Relaxed structures from a DFT study of an O vacancy holding one H in amorphous Ga-Zn oxide (Ga:Zn = 1:5)

They can include metastable forms and reference structures, such as a clean host or a free molecule. Learned potentials proposed many of the starting structures, and made any amorphous part.

A periodic cell (Ga12HO77Zn60, charge +1), relaxed in HSE06:
150
Lattice="12.4148 0 0 0 12.4148 0 0 0 12.4148" pbc="T T T"
Zn 11.015 8.259 0.154
Zn 9.028 6.044 0.744
Ga 12.227 11.517 0.7
Zn 10.898 1.558 0.811
O 1.637 4.724 0.951
O 9.227 7.953 0.997
Zn 5.26 0.202 1.058
O 3.374 0.424 1.203
O 4.598 5.197 1.204
Zn 7.497 9.45 1.24
O 10.882 5.113 1.306
O 0.026 7.8 1.302
O 5.935 8.191 1.396
O 10.445 12.083 1.408
Zn 6.672 3.28 1.687
O 7.569 5.128 1.651
Zn 0.448 6.056 1.727
O 6.171 10.988 1.802
O 6.608 1.364 1.975
Zn 6 6.342 1.984
O 0.857 10.945 2.01
Ga 3.032 4.997 2.141
Zn 0.52 9.122 2.519
O 11.339 2.207 2.632
Zn 2.682 11.684 2.551
Zn 7.499 12.05 2.726
Ga 11.131 4.067 2.826
Zn 5.2 9.633 2.826
O 2.386 6.52 2.933
Zn 9.409 8.261 2.883
O 8.519 10.266 3.044
Zn 10.308 11.123 3.248
Zn 0.211 0.965 3.411
O 3.635 3.708 3.35
O 3.462 10.165 3.358
Zn 8.211 4.904 3.508
O 10.94 9.276 3.506
O 2.006 0.785 3.644
O 0.182 4.868 3.553
O 6.669 3.676 3.768
O 5.259 6.122 3.883
O 8.466 6.838 3.898
Zn 6.558 1.721 4.016
O 9.76 3.878 4.024
O 8.247 0.729 4.201
Zn 9.977 1.625 4.202
Ga 3.136 2.087 4.2
Ga 5.083 4.312 4.437
Zn 0.855 6.623 4.377
O 0.968 8.632 4.366
O 11.324 12.33 4.361
Zn 3.526 6.866 4.46
O 6.188 9.035 4.482
O 4.784 1.504 4.681
Zn 6.677 7.178 4.757
Zn 2.528 9.676 4.921
Zn 7.903 9.894 4.898
Ga 11.681 8.828 5.12
Zn 0.885 4.137 5.247
O 11.49 7.032 5.41
Zn 9.515 6.949 5.534
O 2.194 2.814 5.597
O 2.143 5.772 5.667
O 3.562 8.229 5.849
Zn 0.077 11.673 5.888
Zn 10.344 3.922 5.958
Zn 5.088 9.378 6.048
O 9.97 2.06 6.179
O 4.771 4.233 6.208
O 8.959 8.706 6.187
Zn 8.384 0.692 6.337
O 7.938 11.133 6.383
Zn 4.961 1.046 6.545
O 11.555 10.002 6.518
O 1.757 10.611 6.473
O 6.849 6.551 6.575
O 5.005 11.308 6.565
O 12.104 4.18 6.743
O 9.658 5.504 6.79
Zn 2.966 4.343 6.925
O 0.25 0.78 6.979
O 6.772 1.472 7.039
Zn 2.533 7.104 7.113
Zn 1.82 1.799 7.248
Zn 11.791 6.093 7.153
Zn 9.702 10.323 7.233
Zn 3.209 11.392 7.443
Ga 11.03 1.302 7.518
Zn 5.408 5.58 7.465
Zn 7.666 8.073 7.534
Zn 8.056 5.266 7.564
Ga 6.541 11.126 7.578
O 3.428 0.863 7.722
Zn 0.714 9.441 7.659
O 9.825 12.358 7.719
O 0.775 7.479 7.826
O 6.125 9.234 7.777
O 3.741 6.092 8.217
O 1.951 3.475 8.36
Zn 6.642 2.644 8.529
O 6.741 4.652 8.702
Zn 0.059 3.903 8.899
O 11.604 5.754 9.104
O 11.412 2.117 9.165
O 8.306 7.276 9.232
O 9.667 9.983 9.248
O 7.031 11.619 9.245
O 3.723 10.839 9.315
Zn 5.077 9.329 9.397
Zn 8.928 11.895 9.355
O 5.011 2.136 9.588
O 0.773 9.276 9.644
Zn 3.223 2.865 9.661
Ga 0.307 7.25 9.721
H 12.253 11.712 9.72
Zn 4.066 0.35 9.759
Zn 9.986 6.458 9.923
O 7.959 2.34 10.068
Zn 3.578 6.529 10.059
Zn 11.425 10.024 10.109
Zn 0.342 0.807 10.165
Zn 7.156 5.985 10.166
Zn 8.3 9.037 10.228
Zn 2.502 9.646 10.212
Zn 9.856 1.936 10.325
O 2.269 1.209 10.451
O 1.678 6.481 10.689
O 11.176 7.834 10.683
O 3.843 8.39 10.674
O 6.448 9.129 10.768
O 9.767 0.125 10.954
Zn 6.298 1.708 11.001
O 0.28 3.87 10.965
O 3.399 4.287 11.044
O 5.495 6.202 11.087
Zn 6.578 11.064 11.125
O 8.848 5.465 11.255
O 5.44 0.088 11.51
Zn 8.199 3.664 11.502
Ga 1.696 4.841 11.529
Ga 4.97 4.638 11.922
Zn 5.327 8.039 11.968
O 9.929 2.796 12.144
O 6.306 3.387 12.141
Zn 11.24 4.197 12.061
O 11.28 10.281 12.102
O 8.22 10.369 12.092
Zn 2.247 0.966 12.308
Ga 9.693 11.338 12.264
O 0.21 0.728 12.367
